Relaxed crystal structures

SnS3 (R-3m), relaxed in r2SCAN+rVV10:
{"group": "R-3m", "cell": {"a": 3.602, "c": 51.547}, "sites": [["Sn", "6c", 0, 0, 0.2257], ["S", "6c", 0, 0, 0.0183], ["S", "6c", 0, 0, 0.1364], ["S", "6c", 0, 0, 0.4121]]}

SnS3 (Pnma), relaxed in r2SCAN+rVV10:
{"group": "Pnma", "cell": {"a": 11.144, "b": 3.771, "c": 9.326}, "sites": [["Sn", "4c", 0.1401, 0.25, 0.9922], ["S", "4c", 0.9579, 0.25, 0.1584], ["S", "4c", 0.3296, 0.25, 0.845], ["S", "4c", 0.7537, 0.25, 0.8545]]}

SnS3 (P1), relaxed in r2SCAN+rVV10:
{"group": "P1", "cell": {"a": 13.298, "b": 6.369, "c": 16.651, "alpha": 90.78, "beta": 95.21, "gamma": 43.63}, "sites": [["Sn", "1a", 0, 0, 0.173], ["Sn", "1a", 0.2004, 0.1989, 0.1735], ["Sn", "1a", 0.4005, 0.3988, 0.1739], ["Sn", "1a", 0.6005, 0.5994, 0.1742], ["Sn", "1a", 0.8002, 0.7996, 0.1741], ["Sn", "1a", -0.0757, 0.1011, 0.8138], ["Sn", "1a", 0.1244, 0.301, 0.8139], ["Sn", "1a", 0.3249, 0.4999, 0.8143], ["Sn", "1a", 0.5247, 0.7014, 0.815], ["Sn", "1a", 0.7238, 0.9024, 0.8136], ["S", "1a", 0.0194, 0.6409, 0.2614], ["S", "1a", 0.2185, 0.8407, 0.2616], ["S", "1a", 0.4189, 0.0409, 0.2624], ["S", "1a", 0.6188, 0.2425, 0.2625], ["S", "1a", 0.8195, 0.4404, 0.2624], ["S", "1a", -0.0189, 0.3589, 0.0853], ["S", "1a", 0.1821, 0.5567, 0.0852], ["S", "1a", 0.3819, 0.7574, 0.0856], ["S", "1a", 0.5819, 0.9574, 0.0858], ["S", "1a", 0.781, 0.1587, 0.0855], ["S", "1a", -0.0576, 0.7434, 0.9021], ["S", "1a", 0.1426, 0.9436, 0.902], ["S", "1a", 0.3431, 0.1425, 0.9029], ["S", "1a", 0.5438, 0.341, 0.9027], ["S", "1a", 0.7435, 0.5432, 0.9024], ["S", "1a", -0.0953, 0.461, 0.7252], ["S", "1a", 0.1063, 0.6559, 0.726], ["S", "1a", 0.3078, 0.8562, 0.7263], ["S", "1a", 0.505, 1.0611, 0.7256], ["S", "1a", 0.7052, 0.2634, 0.7259], ["S", "1a", 0.8951, 0.2759, 0.4904], ["S", "1a", 0.0904, 1.0176, 0.5633], ["S", "1a", 0.2436, 0.8009, 0.4835], ["S", "1a", 0.2184, 0.139, 0.4393], ["S", "1a", 0.3241, 0.1616, 0.5306], ["S", "1a", 0.5393, 0.8347, 0.5068], ["S", "1a", 0.5644, 0.0667, 0.4441], ["S", "1a", 0.6284, 0.1872, 0.5338], ["S", "1a", 0.8537, 0.8491, 0.5421], ["S", "1a", 0.9015, 0.9623, 0.4486]]}

SnS3 (P-3), relaxed in r2SCAN+rVV10:
{"group": "P-3", "cell": {"a": 6.386, "c": 16.019}, "sites": [["Sn", "2c", 0, 0, 0.1865], ["Sn", "2d", "1/3", "2/3", 0.1834], ["Sn", "2d", "1/3", "2/3", 0.8148], ["S", "6g", 0.3348, -0.0029, 0.2759], ["S", "6g", 0.6697, 0.002, 0.0942], ["S", "6g", 0.3266, 0.2288, 0.4725]]}

SnS3 (P-1), relaxed in r2SCAN+rVV10:
{"group": "P-1", "cell": {"a": 7.316, "b": 7.337, "c": 34.468, "alpha": 89.34, "beta": 95.35, "gamma": 120.07}, "sites": [["Sn", "2i", 0.0478, 0.0192, 0.087], ["Sn", "2i", 0.5477, 0.0192, 0.087], ["Sn", "2i", 0.0478, 0.5192, 0.087], ["Sn", "2i", 0.5478, 0.5192, 0.087], ["Sn", "2i", 0.1438, 0.0576, 0.2611], ["Sn", "2i", 0.6431, 0.0575, 0.261], ["Sn", "2i", 0.1435, 0.5579, 0.2613], ["Sn", "2i", 0.6426, 0.557, 0.2605], ["S", "2i", 0.2379, 0.3619, 0.1297], ["S", "2i", 0.7379, 0.3619, 0.1297], ["S", "2i", 0.2379, 0.862, 0.1297], ["S", "2i", 0.7379, 0.8619, 0.1297], ["S", "2i", 0.3339, 0.4007, 0.3039], ["S", "2i", 0.8325, 0.4009, 0.3036], ["S", "2i", 0.3342, 0.9012, 0.304], ["S", "2i", 0.8328, 0.8981, 0.3032], ["S", "2i", 0.3576, 0.1765, 0.0443], ["S", "2i", 0.8576, 0.1764, 0.0443], ["S", "2i", 0.3576, 0.6764, 0.0443], ["S", "2i", 0.8576, 0.6764, 0.0443], ["S", "2i", 0.4526, 0.2141, 0.2182], ["S", "2i", 0.9535, 0.2152, 0.2184], ["S", "2i", 0.452, 0.7148, 0.2182], ["S", "2i", 0.9543, 0.7149, 0.2182], ["S", "2i", 0.2767, 0.0549, 0.4922], ["S", "2i", 0.3479, 0.2751, 0.4504], ["S", "2i", 0.0898, 0.3166, 0.4396], ["S", "2i", 0.9156, 0.1561, 0.3888], ["S", "2i", 0.67, 0.8652, 0.401], ["S", "2i", 0.7715, 0.6507, 0.3981], ["S", "2i", 0.8632, 0.6058, 0.454], ["S", "2i", 0.1904, 0.775, 0.4638]]}

SnS3 (P1), relaxed in r2SCAN+rVV10:
{"group": "P1", "cell": {"a": 13.292, "b": 6.373, "c": 32.578, "alpha": 91.7, "beta": 91.9, "gamma": 43.65}, "sites": [["Sn", "1a", 0, 0, 0.0918], ["Sn", "1a", 0.2, 0.2, 0.0918], ["Sn", "1a", 0.4, 0.4, 0.0918], ["Sn", "1a", 0.6, 0.6, 0.0918], ["Sn", "1a", 0.8, 0.8, 0.0918], ["Sn", "1a", 0.0106, 0.0123, 0.2741], ["Sn", "1a", 0.2107, 0.2112, 0.2744], ["Sn", "1a", 0.4106, 0.4119, 0.2749], ["Sn", "1a", 0.6106, 0.6124, 0.2745], ["Sn", "1a", 0.8104, 0.8124, 0.2742], ["Sn", "1a", -0.0211, -0.0245, 0.7262], ["Sn", "1a", 0.1794, 0.175, 0.7269], ["Sn", "1a", 0.3788, 0.376, 0.7269], ["Sn", "1a", 0.5786, 0.577, 0.7264], ["Sn", "1a", 0.7786, 0.7764, 0.7261], ["Sn", "1a", -0.0107, -0.0119, 0.9091], ["Sn", "1a", 0.1893, 0.1881, 0.9091], ["Sn", "1a", 0.3894, 0.3881, 0.9091], ["Sn", "1a", 0.5894, 0.5881, 0.9091], ["Sn", "1a", 0.7894, 0.7881, 0.9091], ["S", "1a", 0.0027, 0.6695, 0.1366], ["S", "1a", 0.2027, 0.8694, 0.1366], ["S", "1a", 0.4027, 0.0694, 0.1366], ["S", "1a", 0.6026, 0.2695, 0.1366], ["S", "1a", 0.8026, 0.4696, 0.1366], ["S", "1a", 0.0131, 0.6817, 0.3188], ["S", "1a", 0.2124, 0.8819, 0.3194], ["S", "1a", 0.4131, 0.0805, 0.3195], ["S", "1a", 0.6136, 0.2825, 0.3194], ["S", "1a", 0.8134, 0.4827, 0.3192], ["S", "1a", -0.0192, 0.6467, 0.7711], ["S", "1a", 0.1809, 0.8457, 0.7715], ["S", "1a", 0.382, 0.0449, 0.7718], ["S", "1a", 0.5822, 0.2453, 0.7713], ["S", "1a", 0.7815, 0.4455, 0.7711], ["S", "1a", -0.008, 0.6576, 0.954], ["S", "1a", 0.192, 0.8576, 0.954], ["S", "1a", 0.392, 0.0576, 0.954], ["S", "1a", 0.592, 0.2577, 0.954], ["S", "1a", 0.792, 0.4576, 0.954], ["S", "1a", -0.0027, 0.3305, 0.047], ["S", "1a", 0.1973, 0.5305, 0.047], ["S", "1a", 0.3973, 0.7305, 0.047], ["S", "1a", 0.5973, 0.9305, 0.047], ["S", "1a", 0.7974, 0.1305, 0.047], ["S", "1a", 0.0081, 0.3422, 0.2294], ["S", "1a", 0.2088, 0.5411, 0.2297], ["S", "1a", 0.408, 0.7418, 0.2298], ["S", "1a", 0.6074, 0.9437, 0.2297], ["S", "1a", 0.8074, 0.1436, 0.2294], ["S", "1a", -0.023, 0.3036, 0.6817], ["S", "1a", 0.1778, 0.5028, 0.6818], ["S", "1a", 0.3755, 0.7083, 0.682], ["S", "1a", 0.5757, 0.9089, 0.6817], ["S", "1a", 0.7764, 0.1072, 0.6812], ["S", "1a", -0.0133, 0.3187, 0.8643], ["S", "1a", 0.1867, 0.5186, 0.8643], ["S", "1a", 0.3867, 0.7185, 0.8643], ["S", "1a", 0.5868, 0.9186, 0.8643], ["S", "1a", 0.7867, 0.1186, 0.8643], ["S", "1a", 0.846, 0.4283, 0.4343], ["S", "1a", 0.0201, 1.1909, 0.4749], ["S", "1a", 0.1931, 0.9487, 0.4355], ["S", "1a", 0.1703, 0.2739, 0.4109], ["S", "1a", 0.2518, 0.3568, 0.4554], ["S", "1a", 0.4728, 1.0167, 0.4471], ["S", "1a", 0.5173, 0.1907, 0.4088], ["S", "1a", 0.5687, 0.361, 0.4483], ["S", "1a", 0.7912, 1.0218, 0.455], ["S", "1a", 0.8644, 1.1015, 0.4098], ["S", "1a", 0.3606, 0.8679, 0.55], ["S", "1a", 0.526, 0.6708, 0.5921], ["S", "1a", 0.7109, 0.4215, 0.5582], ["S", "1a", 0.702, 0.7388, 0.5386], ["S", "1a", 0.7596, 0.8371, 0.5889], ["S", "1a", -0.0161, 0.5046, 0.5881], ["S", "1a", 0.0299, 0.6499, 0.5447], ["S", "1a", 0.075, 0.8519, 0.5781], ["S", "1a", 0.2976, 0.5064, 0.5866], ["S", "1a", 0.3778, 0.5254, 0.5358]]}

SnS3 (P3121), relaxed in r2SCAN+rVV10:
{"group": "P3_121", "cell": {"a": 6.923, "c": 9.977}, "sites": [["Sn", "3b", 0.8894, 0, "5/6"], ["S", "3a", 0.8213, 0, "1/3"], ["S", "6c", 0.4343, 0.1578, 0.3765]]}

SnS3 (P-421m), relaxed in r2SCAN+rVV10:
{"group": "P-42_1m", "cell": {"a": 6.707, "c": 3.758}, "sites": [["Sn", "2a", 0, 0, 0], ["S", "2c", 0, 0.5, 0.2208], ["S", "4e", 0.1851, 0.6851, 0.5163]]}

SnS3 (P21212), relaxed in r2SCAN+rVV10:
{"group": "P2_12_12", "cell": {"a": 6.706, "b": 6.84, "c": 4.063}, "sites": [["Sn", "2a", 0, 0, 0.2097], ["S", "2b", 0, 0.5, 0.7623], ["S", "4c", 0.1863, 0.668, 0.4694]]}

SnS3 (P-1), relaxed in r2SCAN+rVV10:
{"group": "P-1", "cell": {"a": 6.337, "b": 7.338, "c": 34.733, "alpha": 91.24, "beta": 85.97, "gamma": 90.04}, "sites": [["Sn", "2i", -0.0332, 0.0088, 0.0861], ["Sn", "2i", -0.0332, 0.5088, 0.0861], ["Sn", "2i", 0.4668, 0.2588, 0.0861], ["Sn", "2i", 0.4667, 0.7588, 0.0861], ["Sn", "2i", -0.1001, 0.0262, 0.2587], ["Sn", "2i", -0.1, 0.5265, 0.258], ["Sn", "2i", 0.4003, 0.2766, 0.2581], ["Sn", "2i", 0.3999, 0.7757, 0.2582], ["S", "2i", 0.6171, 0.0131, 0.1284], ["S", "2i", 0.6173, 0.5131, 0.1284], ["S", "2i", 0.1171, 0.2631, 0.1283], ["S", "2i", 0.1171, 0.7631, 0.1284], ["S", "2i", 0.5479, 0.0302, 0.3005], ["S", "2i", 0.5508, 0.53, 0.3006], ["S", "2i", 0.0515, 0.2826, 0.3005], ["S", "2i", 0.0502, 0.7784, 0.3005], ["S", "2i", 0.3164, 0.0045, 0.0438], ["S", "2i", 0.3164, 0.5045, 0.0438], ["S", "2i", 0.8164, 0.2544, 0.0438], ["S", "2i", 0.8163, 0.7545, 0.0438], ["S", "2i", 0.2483, 0.0218, 0.2161], ["S", "2i", 0.2506, 0.5221, 0.2157], ["S", "2i", 0.7503, 0.2711, 0.216], ["S", "2i", 0.7496, 0.7728, 0.216], ["S", "2i", 0.2626, -0.0321, 0.4781], ["S", "2i", 0.2652, 0.1361, 0.4317], ["S", "2i", 0.957, 0.2058, 0.4232], ["S", "2i", 0.8589, 0.0519, 0.378], ["S", "2i", 0.6661, 0.8466, 0.3992], ["S", "2i", 0.8445, 0.6182, 0.4057], ["S", "2i", -0.0633, 0.6229, 0.4616], ["S", "2i", 0.2494, 0.7015, 0.4597]]}

SnS3 (P1), relaxed in r2SCAN+rVV10:
{"group": "P1", "cell": {"a": 6.33, "b": 6.335, "c": 17.126, "alpha": 87.53, "beta": 82.96, "gamma": 60.03}, "sites": [["Sn", "1a", 0, 0, 0], ["Sn", "1a", 0.1284, 0.9762, 0.649], ["Sn", "1a", 0.3325, 0.3334, 0.001], ["Sn", "1a", 0.4609, 0.3101, 0.649], ["Sn", "1a", 0.6665, 0.6663, 1], ["Sn", "1a", 0.7943, 0.6436, 0.649], ["S", "1a", 0.0319, 0.6602, 0.9141], ["S", "1a", 0.0962, 0.3156, 0.7353], ["S", "1a", 0.1601, 0.6364, 0.5627], ["S", "1a", 0.2154, 0.9454, 0.3834], ["S", "1a", 0.2248, 0.3561, 0.2652], ["S", "1a", 0.3015, 0.6732, 0.0866], ["S", "1a", 0.3216, 0.9922, 0.2682], ["S", "1a", 0.3644, 0.9952, 0.9141], ["S", "1a", 0.4296, 0.6491, 0.7354], ["S", "1a", 0.4923, 0.9705, 0.5626], ["S", "1a", 0.545, 0.3636, 0.266], ["S", "1a", 0.6226, 0.3191, 0.3811], ["S", "1a", 0.6364, 0.0038, 0.0865], ["S", "1a", 0.6968, 0.3274, 0.9141], ["S", "1a", 0.7631, 0.9824, 0.7352], ["S", "1a", 0.8259, 0.3049, 0.5628], ["S", "1a", 0.8858, 0.9549, 0.385], ["S", "1a", 0.9671, 0.3387, 0.0867]]}

SnS3 (P1), relaxed in r2SCAN+rVV10:
{"group": "P1", "cell": {"a": 6.328, "b": 6.336, "c": 50.882, "alpha": 88.19, "beta": 87.72, "gamma": 60.06}, "sites": [["Sn", "1a", 0, 0, 0], ["Sn", "1a", 0.3328, 0.3333, 0.0003], ["Sn", "1a", 0.6665, 0.6663, 0], ["Sn", "1a", 0.0298, 0.0149, 0.8827], ["Sn", "1a", 0.3632, 0.3482, 0.8827], ["Sn", "1a", 0.6965, 0.6815, 0.8827], ["Sn", "1a", 0.0601, 0.0297, 0.7652], ["Sn", "1a", 0.3935, 0.363, 0.7652], ["Sn", "1a", 0.7268, 0.6964, 0.7652], ["Sn", "1a", 0.0905, 0.0446, 0.6478], ["Sn", "1a", 0.4238, 0.3779, 0.6478], ["Sn", "1a", 0.7571, 0.7112, 0.6478], ["Sn", "1a", 0.1208, 0.0594, 0.5303], ["Sn", "1a", 0.4541, 0.3928, 0.5303], ["Sn", "1a", 0.7874, 0.7261, 0.5303], ["Sn", "1a", 0.1509, 0.0742, 0.4128], ["Sn", "1a", 0.4851, 0.4069, 0.4128], ["Sn", "1a", 0.8176, 0.7407, 0.4128], ["S", "1a", 0.3257, 0.6639, 0.0289], ["S", "1a", 0.6605, 0.9945, 0.0289], ["S", "1a", 0.9914, 0.3294, 0.029], ["S", "1a", 0.3558, 0.6779, 0.9115], ["S", "1a", 0.6891, 0.0112, 0.9115], ["S", "1a", 0.0224, 0.3446, 0.9115], ["S", "1a", 0.3861, 0.6927, 0.794], ["S", "1a", 0.7194, 0.0261, 0.794], ["S", "1a", 0.0527, 0.3594, 0.794], ["S", "1a", 0.4164, 0.7076, 0.6766], ["S", "1a", 0.7497, 0.0409, 0.6766], ["S", "1a", 0.083, 0.3743, 0.6766], ["S", "1a", 0.4467, 0.7225, 0.5591], ["S", "1a", 0.78, 0.0558, 0.5591], ["S", "1a", 0.1133, 0.3891, 0.5591], ["S", "1a", 0.4769, 0.737, 0.4417], ["S", "1a", 0.8104, 0.0703, 0.4417], ["S", "1a", 0.1438, 0.4038, 0.4416], ["S", "1a", 0.0079, 0.6695, 0.9713], ["S", "1a", 0.3404, 0.0045, 0.9713], ["S", "1a", 0.6729, 0.3367, 0.9713], ["S", "1a", 0.0373, 0.6851, 0.8538], ["S", "1a", 0.3706, 0.0185, 0.8538], ["S", "1a", 0.7039, 0.3518, 0.8538], ["S", "1a", 0.0676, 0.7, 0.7364], ["S", "1a", 0.4009, 0.0333, 0.7364], ["S", "1a", 0.7342, 0.3667, 0.7364], ["S", "1a", 0.0979, 0.7149, 0.6189], ["S", "1a", 0.4312, 0.0482, 0.6189], ["S", "1a", 0.7645, 0.3816, 0.6189], ["S", "1a", 0.1282, 0.7297, 0.5015], ["S", "1a", 0.4615, 0.0631, 0.5015], ["S", "1a", 0.7949, 0.3964, 0.5015], ["S", "1a", 0.1586, 0.7449, 0.384], ["S", "1a", 0.4927, 0.0763, 0.384], ["S", "1a", 0.8246, 0.4104, 0.3839], ["S", "1a", 0.3239, 0.9053, 0.1286], ["S", "1a", 0.3002, 0.3276, 0.0888], ["S", "1a", 0.3924, 0.9648, 0.0899], ["S", "1a", 0.6232, 0.3303, 0.0888], ["S", "1a", 0.7307, 0.2791, 0.1274], ["S", "1a", -0.0069, 0.9157, 0.1299], ["S", "1a", 0.4143, 0.1485, 0.2263], ["S", "1a", 0.3836, 0.5827, 0.1883], ["S", "1a", 0.4678, 0.2224, 0.1877], ["S", "1a", 0.7104, 0.5776, 0.1869], ["S", "1a", 0.824, 0.53, 0.2253], ["S", "1a", 0.0797, 0.1656, 0.2283], ["S", "1a", 0.4999, 0.3976, 0.3238], ["S", "1a", 0.4698, 0.8323, 0.286], ["S", "1a", 0.5594, 0.4706, 0.2853], ["S", "1a", 0.7942, 0.8321, 0.2849], ["S", "1a", 0.9093, 0.7783, 0.3232], ["S", "1a", 0.1675, 0.4125, 0.325]]}
